Relaxed point defects in Ru4SiGe3 (R3)

Each is one defect in a periodic cell, named by the atoms that it adds and removes. Nearby atoms may have rearranged, and its site needn't be the most stable one. Unless it was free, the lattice is the bulk crystal's, which may come from another functional.

One Ge vacancy (Ge47Ru64Si16, charge +2), relaxed in r2SCAN:
127
Lattice="0 -7.9031 -11.03 6.8443 3.9516 -11.03 6.8443 -3.9516 11.03" pbc="T T T"
Ru 6.828 -3.922 -21.011
Ru 7.677 -2.41 -16.953
Ru 7.742 -5.393 -16.868
Ru 5.156 -3.955 -16.863
Ru 3.432 -5.914 -15.514
Ru 10.282 -5.91 -15.527
Ru 6.849 -0.004 -15.528
Si 6.865 -3.928 -15.159
Ru 7.662 -6.395 -14.117
Ru 4.293 -3.422 -14.11
Ru 8.543 -2.002 -14.135
Ge 9.147 -4.573 -13.357
Ge 5.135 -5.617 -13.332
Ge 6.232 -1.627 -13.322
Ru 6.842 -3.943 -12.751
Ru 4.282 -7.378 -11.371
Ru 11.149 -7.369 -11.369
Ru 1.696 -5.932 -11.351
Ru 8.564 -5.936 -11.365
Ru 11.089 -4.417 -11.373
Ru 7.722 -1.446 -11.361
Ru 5.143 -0.019 -11.359
Ru 7.668 1.526 -11.37
Ru 4.235 -4.435 -11.341
Ge 6.235 -5.584 -10.581
Ge 8.57 -3.635 -10.582
Ge 5.735 -2.604 -10.572
Ru 6.846 -7.885 -9.993
Ru 3.435 -1.963 -9.988
Ru 10.273 -1.954 -10.002
Si 3.38 -5.973 -9.603
Si 10.276 -5.92 -9.642
Si 6.871 0.045 -9.626
Ru 11.1 -8.385 -8.586
Ru 4.251 -8.347 -8.614
Ru 0.959 -5.416 -8.575
Ru 7.735 -5.4 -8.607
Ru 5.138 -3.979 -8.591
Ru 11.997 -3.973 -8.614
Ru 7.68 -2.443 -8.596
Ru 4.31 0.525 -8.606
Ru 8.569 1.881 -8.618
Ge 8.583 -7.587 -7.819
Ge 12.658 -6.591 -7.839
Ge 5.715 -6.52 -7.829
Ge 2.831 -3.59 -7.835
Ge 9.668 -3.609 -7.836
Ge 5.159 -1.66 -7.819
Ge 9.143 -0.584 -7.833
Ge 6.339 2.405 -7.832
Ru 3.346 -5.937 -7.222
Ru 10.313 -5.918 -7.247
Ru 6.835 0.014 -7.219
Si 6.863 -3.933 -6.882
Ru 7.719 -9.347 -5.858
Ru 5.143 -7.898 -5.863
Ru 4.293 -3.448 -5.851
Ru 11.152 -3.424 -5.861
Ru 1.71 -2.004 -5.857
Ru 7.686 -6.395 -5.847
Ru 8.566 -1.99 -5.847
Ru 4.23 -0.478 -5.845
Ru 11.099 -0.477 -5.849
Ge 2.777 -7.582 -5.172
Ge 9.67 -7.556 -5.066
Ge 11.975 -5.619 -5.076
Ge 9.153 -4.562 -5.068
Ge 6.239 -1.616 -5.069
Ge 8.578 0.318 -5.065
Ge 5.739 1.356 -5.08
Ge 5.148 -5.63 -5.047
Ge 2.315 -4.569 -5.044
Ru 6.841 -3.932 -4.49
Si 6.845 -7.889 -4.13
Si 3.414 -1.961 -4.12
Si 10.275 -1.959 -4.123
Ru 7.668 -10.353 -3.085
Ru 4.285 -7.372 -3.13
Ru 8.557 -5.931 -3.088
Ru 4.233 -4.425 -3.092
Ru 11.101 -4.418 -3.096
Ru 0.881 -1.455 -3.108
Ru 7.728 -1.449 -3.099
Ru 5.132 -0.02 -3.101
Ru 11.989 -0.019 -3.092
Ge 5.147 -9.562 -2.32
Ge 9.144 -8.524 -2.309
Ge 6.233 -5.57 -2.309
Ge 1.711 -3.641 -2.292
Ge 8.571 -3.63 -2.303
Ge 5.72 -2.589 -2.31
Ge 12.576 -2.589 -2.297
Ge 2.805 0.335 -2.292
Ge 9.664 0.351 -2.311
Ru 6.844 -7.88 -1.733
Ru 3.418 -1.967 -1.725
Ru 10.273 -1.961 -1.717
Si 3.405 -5.927 -1.373
Si 10.269 -5.904 -1.364
Si 6.835 0.014 -1.369
Ru 7.727 -5.404 -0.329
Ru 5.134 -3.972 -0.341
Ru 7.66 -2.445 -0.33
Ge 8.59 -7.592 0.436
Ge 5.719 -6.535 0.434
Ge 5.132 -1.655 0.447
Ge 6.23 -9.521 0.468
Ge 2.806 -3.58 0.467
Ge 9.667 -3.596 0.452
Ge 11.993 -1.659 0.463
Ge 9.149 -0.615 0.451
Ge 2.285 -0.56 0.608
Si 6.836 -3.928 1.39
Ru 7.678 -6.417 2.425
Ru 4.324 -3.423 2.422
Ru 8.566 -1.99 2.422
Ge 5.148 -5.608 3.196
Ge 9.155 -4.561 3.207
Ge 6.229 -1.627 3.192
Ru 6.862 -3.943 3.789
Si 6.827 -7.891 4.146
Si 10.283 -1.967 4.148
Si 3.358 -1.882 4.11
Ge 5.722 -2.592 5.946
Ge 6.238 -5.577 5.962
Ge 8.566 -3.634 5.965
Si 6.851 -3.952 9.677

Ge in place of one Ru atom (Ge49Ru63Si16, charge +2), relaxed in r2SCAN:
128
Lattice="0 -7.9031 -11.03 6.8443 3.9516 -11.03 6.8443 -3.9516 11.03" pbc="T T T"
Ru 6.871 -3.999 -21.017
Ru 7.72 -5.425 -16.889
Ru 5.122 -4.007 -16.85
Ru 7.651 -2.469 -16.889
Ru 3.429 -5.936 -15.501
Ru 10.271 -5.923 -15.503
Ru 6.856 0.007 -15.51
Si 6.857 -3.966 -15.154
Ru 7.666 -6.414 -14.121
Ru 4.298 -3.44 -14.123
Ru 8.561 -2.009 -14.127
Ge 5.149 -5.628 -13.34
Ge 9.144 -4.584 -13.341
Ge 6.239 -1.65 -13.349
Ru 6.853 -3.951 -12.761
Ru 4.317 -7.391 -11.373
Ru 11.162 -7.419 -11.4
Ru 1.768 -5.966 -11.35
Ru 8.556 -5.955 -11.389
Ru 4.26 -4.441 -11.363
Ru 7.722 -1.469 -11.386
Ru 5.139 -0.044 -11.38
Ru 7.674 1.48 -11.366
Ru 11.149 -4.454 -11.169
Ge 6.25 -5.603 -10.582
Ge 8.577 -3.641 -10.585
Ge 5.727 -2.614 -10.592
Ru 6.862 -7.91 -9.997
Ru 3.435 -1.992 -10.002
Ru 10.265 -1.949 -9.931
Si 10.158 -6.115 -9.675
Si 6.847 -0.018 -9.651
Si 3.461 -5.929 -9.638
Ge 11.994 -4.444 -8.671
Ru 4.253 -8.378 -8.599
Ru 11.068 -8.436 -8.616
Ru 0.746 -5.376 -8.618
Ru 7.751 -5.417 -8.623
Ru 5.146 -3.99 -8.611
Ru 7.648 -2.446 -8.611
Ru 4.297 0.493 -8.617
Ru 8.567 1.947 -8.603
Ge 2.816 -3.603 -7.853
Ge 1.742 -7.584 -7.841
Ge 8.579 -7.607 -7.799
Ge 12.666 -6.81 -7.797
Ge 5.731 -6.554 -7.815
Ge 9.611 -3.554 -7.804
Ge 5.141 -1.683 -7.822
Ge 9.15 -0.609 -7.817
Ge 6.24 2.251 -7.831
Ru 10.356 -5.905 -7.326
Ru 3.417 -5.909 -7.249
Ru 6.854 -0.018 -7.237
Si 6.843 -3.963 -6.887
Ru 11.216 -3.413 -5.959
Ru 4.302 -3.443 -5.859
Ru 1.723 -2.013 -5.856
Ru 8.579 -2.023 -5.857
Ru 7.726 -9.361 -5.843
Ru 5.142 -7.922 -5.837
Ru 7.691 -6.408 -5.837
Ru 4.248 -0.493 -5.847
Ru 11.093 -0.481 -5.846
Ge 2.824 -7.564 -5.054
Ge 9.661 -7.578 -5.054
Ge 5.154 -5.621 -5.059
Ge 11.992 -5.625 -5.082
Ge 2.315 -4.605 -5.067
Ge 9.191 -4.588 -5.069
Ge 6.251 -1.654 -5.072
Ge 8.572 0.299 -5.064
Ge 5.725 1.328 -5.062
Ru 6.867 -3.96 -4.488
Si 6.852 -7.904 -4.108
Si 3.435 -1.985 -4.127
Si 10.302 -2.001 -4.15
Ru 7.671 -10.378 -3.079
Ru 4.298 -7.389 -3.05
Ru 8.563 -5.964 -3.085
Ru 4.255 -4.446 -3.085
Ru 11.081 -4.449 -3.116
Ru 0.886 -1.475 -3.104
Ru 7.724 -1.463 -3.106
Ru 5.143 -0.038 -3.093
Ru 11.99 -0.027 -3.099
Ge 5.116 -9.571 -2.28
Ge 9.149 -8.546 -2.31
Ge 6.247 -5.608 -2.305
Ge 1.734 -3.655 -2.306
Ge 8.563 -3.651 -2.321
Ge 5.728 -2.617 -2.312
Ge 12.571 -2.627 -2.323
Ge 2.831 0.326 -2.309
Ge 9.664 0.316 -2.336
Ru 10.276 -1.989 -1.75
Ru 6.854 -7.92 -1.686
Ru 3.436 -1.981 -1.724
Si 10.278 -5.93 -1.372
Si 6.849 -0.006 -1.372
Si 3.408 -5.92 -1.34
Ru 7.728 -5.404 -0.336
Ru 5.134 -3.985 -0.33
Ru 7.668 -2.466 -0.342
Ge 6.306 -9.679 0.282
Ge 9.667 -3.634 0.438
Ge 11.991 -1.702 0.436
Ge 2.328 -0.659 0.443
Ge 9.145 -0.669 0.428
Ge 8.569 -7.599 0.459
Ge 5.719 -6.456 0.497
Ge 2.816 -3.619 0.459
Ge 5.148 -1.67 0.455
Si 6.849 -3.918 1.398
Ru 7.617 -6.366 2.414
Ru 4.303 -3.415 2.427
Ru 8.555 -2.012 2.425
Ge 5.15 -5.652 3.172
Ge 9.138 -4.583 3.196
Ge 6.244 -1.636 3.219
Ru 6.851 -3.938 3.801
Si 6.93 -7.798 4.202
Si 3.431 -1.968 4.155
Si 10.257 -2.01 4.154
Ge 6.253 -5.562 5.964
Ge 8.569 -3.647 5.968
Ge 5.721 -2.6 5.966
Si 6.856 -3.993 9.648

Si in place of one Ru atom (Ge48Ru63Si17, charge +2), relaxed in r2SCAN:
128
Lattice="0 -7.9031 -11.03 6.8443 3.9516 -11.03 6.8443 -3.9516 11.03" pbc="T T T"
Ru 6.868 -3.999 -21.013
Ru 7.717 -5.427 -16.89
Ru 5.117 -4.003 -16.854
Ru 7.645 -2.473 -16.892
Ru 3.428 -5.936 -15.503
Ru 10.27 -5.923 -15.506
Ru 6.854 0.008 -15.513
Si 6.855 -3.968 -15.157
Ru 7.664 -6.415 -14.121
Ru 4.296 -3.44 -14.123
Ru 8.559 -2.01 -14.13
Ge 5.146 -5.63 -13.34
Ge 9.141 -4.584 -13.344
Ge 6.238 -1.65 -13.349
Ru 6.851 -3.952 -12.762
Ru 4.313 -7.393 -11.374
Ru 11.162 -7.42 -11.402
Ru 8.56 -5.953 -11.39
Ru 4.259 -4.441 -11.364
Ru 7.722 -1.47 -11.386
Ru 5.137 -0.045 -11.38
Ru 7.674 1.477 -11.366
Ru 1.763 -5.964 -11.344
Ru 11.157 -4.454 -11.14
Ge 6.249 -5.605 -10.584
Ge 8.571 -3.642 -10.587
Ge 5.724 -2.615 -10.591
Ru 6.859 -7.911 -10
Ru 3.432 -1.992 -10.002
Ru 10.267 -1.959 -9.927
Si 10.169 -6.107 -9.678
Si 6.846 -0.019 -9.652
Si 3.462 -5.929 -9.641
Si 11.977 -4.492 -8.701
Ru 4.251 -8.379 -8.6
Ru 11.062 -8.436 -8.618
Ru 7.751 -5.419 -8.627
Ru 0.693 -5.349 -8.614
Ru 5.142 -3.991 -8.611
Ru 7.653 -2.449 -8.61
Ru 4.295 0.492 -8.618
Ru 8.565 1.948 -8.602
Ge 2.805 -3.604 -7.851
Ge 1.726 -7.577 -7.85
Ge 8.588 -7.601 -7.805
Ge 12.652 -6.8 -7.801
Ge 5.727 -6.551 -7.819
Ge 9.647 -3.539 -7.835
Ge 5.138 -1.685 -7.822
Ge 9.147 -0.608 -7.814
Ge 6.237 2.252 -7.83
Ru 3.404 -5.91 -7.256
Ru 10.38 -5.873 -7.35
Ru 6.85 -0.02 -7.239
Si 6.848 -3.965 -6.891
Ru 11.226 -3.418 -5.968
Ru 4.297 -3.446 -5.861
Ru 1.716 -2.012 -5.861
Ru 8.582 -2.027 -5.859
Ru 7.723 -9.36 -5.844
Ru 5.141 -7.918 -5.84
Ru 7.696 -6.407 -5.845
Ru 4.246 -0.494 -5.847
Ru 11.093 -0.483 -5.845
Ge 2.82 -7.563 -5.056
Ge 9.659 -7.578 -5.053
Ge 5.149 -5.62 -5.061
Ge 11.997 -5.626 -5.079
Ge 2.303 -4.602 -5.076
Ge 9.189 -4.585 -5.075
Ge 6.25 -1.657 -5.075
Ge 8.57 0.297 -5.065
Ge 5.723 1.327 -5.063
Ru 6.864 -3.962 -4.491
Si 10.303 -2.004 -4.15
Si 6.851 -7.901 -4.11
Si 3.43 -1.987 -4.129
Ru 7.671 -10.377 -3.08
Ru 4.296 -7.391 -3.05
Ru 8.561 -5.964 -3.088
Ru 4.253 -4.448 -3.086
Ru 11.079 -4.448 -3.118
Ru 0.886 -1.475 -3.103
Ru 7.722 -1.464 -3.108
Ru 5.141 -0.04 -3.094
Ru 11.99 -0.026 -3.099
Ge 5.114 -9.571 -2.276
Ge 9.147 -8.548 -2.31
Ge 6.243 -5.611 -2.301
Ge 1.734 -3.656 -2.308
Ge 8.559 -3.652 -2.324
Ge 5.726 -2.62 -2.312
Ge 12.571 -2.627 -2.324
Ge 2.829 0.324 -2.31
Ge 9.662 0.314 -2.338
Ru 10.274 -1.99 -1.75
Ru 6.853 -7.922 -1.685
Ru 3.434 -1.983 -1.724
Si 10.275 -5.93 -1.374
Si 6.847 -0.008 -1.374
Si 3.41 -5.923 -1.34
Ru 7.723 -5.405 -0.336
Ru 5.131 -3.99 -0.329
Ru 7.665 -2.467 -0.344
Ge 6.3 -9.677 0.292
Ge 9.664 -3.634 0.437
Ge 11.99 -1.702 0.436
Ge 2.326 -0.661 0.443
Ge 9.142 -0.667 0.425
Ge 8.567 -7.596 0.455
Ge 5.728 -6.474 0.53
Ge 2.814 -3.625 0.46
Ge 5.145 -1.672 0.453
Si 6.845 -3.917 1.397
Ru 7.606 -6.368 2.409
Ru 4.3 -3.42 2.428
Ru 8.553 -2.01 2.422
Ge 5.15 -5.665 3.173
Ge 9.134 -4.584 3.194
Ge 6.243 -1.635 3.217
Ru 6.848 -3.938 3.797
Si 6.851 -7.785 4.184
Si 3.429 -1.968 4.153
Si 10.253 -2.011 4.153
Ge 6.254 -5.558 5.966
Ge 8.567 -3.648 5.966
Ge 5.719 -2.6 5.966
Si 6.857 -3.992 9.649

One Ru vacancy (Ge48Ru63Si16, charge -2), relaxed in r2SCAN:
127
Lattice="0 -7.9031 -11.03 6.8443 3.9516 -11.03 6.8443 -3.9516 11.03" pbc="T T T"
Ru 7.717 -5.411 -16.859
Ru 5.139 -3.979 -16.856
Ru 7.668 -2.463 -16.855
Ru 3.426 -5.929 -15.507
Ru 10.275 -5.926 -15.508
Ru 6.847 0.005 -15.509
Si 6.845 -3.95 -15.139
Ru 7.668 -6.413 -14.103
Ru 4.297 -3.436 -14.112
Ru 8.558 -2.003 -14.106
Ge 5.136 -5.628 -13.318
Ge 9.151 -4.588 -13.322
Ge 6.241 -1.634 -13.32
Ru 6.848 -3.95 -12.74
Ru 4.254 -7.404 -11.356
Ru 11.219 -7.388 -11.39
Ru 1.678 -6.026 -11.386
Ru 5.145 0.015 -11.352
Ru 7.628 1.557 -11.387
Ru 8.568 -5.966 -11.349
Ru 11.124 -4.465 -11.348
Ru 4.232 -4.437 -11.346
Ru 7.725 -1.45 -11.35
Ge 6.237 -5.599 -10.578
Ge 8.574 -3.65 -10.575
Ge 5.719 -2.601 -10.577
Ru 6.841 -7.905 -10.001
Ru 3.428 -1.965 -10.002
Ru 10.278 -1.98 -10.002
Si 10.298 -5.961 -9.64
Si 3.379 -5.938 -9.639
Si 6.859 0.043 -9.641
Ru 4.241 -8.383 -8.589
Ru 11.11 -8.403 -8.576
Ru 0.853 -5.425 -8.582
Ru 7.718 -5.416 -8.606
Ru 5.134 -3.974 -8.601
Ru 11.983 -3.987 -8.594
Ru 7.674 -2.461 -8.596
Ru 4.304 0.518 -8.597
Ru 8.562 1.975 -8.578
Ge 1.687 -7.591 -7.829
Ge 8.563 -7.606 -7.824
Ge 5.712 -6.558 -7.823
Ge 12.576 -6.598 -7.83
Ge 2.814 -3.612 -7.825
Ge 9.669 -3.628 -7.822
Ge 5.152 -1.662 -7.82
Ge 9.153 -0.632 -7.826
Ge 6.268 2.337 -7.833
Ru 3.415 -5.921 -7.236
Ru 10.273 -5.941 -7.235
Ru 6.862 0.013 -7.236
Si 6.846 -3.952 -6.882
Ru 7.722 -9.36 -5.854
Ru 4.301 -3.435 -5.851
Ru 5.137 -7.928 -5.842
Ru 7.666 -6.411 -5.843
Ru 11.14 -3.438 -5.845
Ru 1.717 -2.008 -5.848
Ru 8.56 -2.005 -5.846
Ru 4.25 -0.486 -5.838
Ru 11.087 -0.486 -5.845
Ge 2.821 -7.573 -5.065
Ge 9.664 -7.572 -5.056
Ge 5.142 -5.62 -5.06
Ge 11.991 -5.62 -5.063
Ge 2.298 -4.586 -5.058
Ge 9.143 -4.588 -5.064
Ge 6.245 -1.642 -5.063
Ge 8.567 0.306 -5.054
Ge 5.719 1.342 -5.064
Ru 6.849 -3.95 -4.478
Si 6.851 -7.903 -4.121
Si 3.423 -1.98 -4.121
Si 10.265 -1.973 -4.12
Ru 7.667 -10.365 -3.101
Ru 4.303 -7.388 -3.089
Ru 8.56 -5.955 -3.089
Ru 4.248 -4.437 -3.084
Ru 11.087 -4.434 -3.079
Ru 0.875 -1.458 -3.108
Ru 7.719 -1.462 -3.092
Ru 5.135 -0.034 -3.082
Ru 11.984 -0.03 -3.104
Ge 5.16 -9.576 -2.312
Ge 9.151 -8.553 -2.3
Ge 6.244 -5.602 -2.298
Ge 1.705 -3.643 -2.301
Ge 8.57 -3.644 -2.295
Ge 5.715 -2.608 -2.297
Ge 12.557 -2.592 -2.315
Ge 2.808 0.317 -2.312
Ge 9.674 0.345 -2.3
Ru 6.864 -7.914 -1.719
Ru 3.409 -1.982 -1.72
Ru 10.272 -1.957 -1.719
Si 3.432 -5.926 -1.363
Si 10.261 -5.922 -1.362
Si 6.844 -0.009 -1.361
Ru 7.723 -5.416 -0.336
Ru 5.134 -3.981 -0.33
Ru 7.668 -2.458 -0.328
Ge 6.242 -9.789 0.472
Ge 8.553 -7.636 0.464
Ge 5.739 -6.603 0.452
Ge 2.795 -3.587 0.464
Ge 9.691 -3.583 0.453
Ge 5.099 -1.664 0.454
Ge 12.198 -1.55 0.477
Ge 9.182 -0.628 0.462
Ge 2.088 -0.514 0.472
Si 6.847 -3.953 1.387
Ru 7.673 -6.389 2.418
Ru 4.316 -3.453 2.412
Ru 8.541 -2.011 2.415
Ge 5.151 -5.629 3.207
Ge 9.145 -4.577 3.204
Ge 6.234 -1.647 3.204
Ru 6.848 -3.949 3.798
Si 6.854 -7.901 4.142
Si 3.422 -1.984 4.143
Si 10.264 -1.97 4.143
Ge 6.245 -5.591 5.961
Ge 8.563 -3.647 5.964
Ge 5.724 -2.613 5.961
Si 6.844 -3.949 9.734
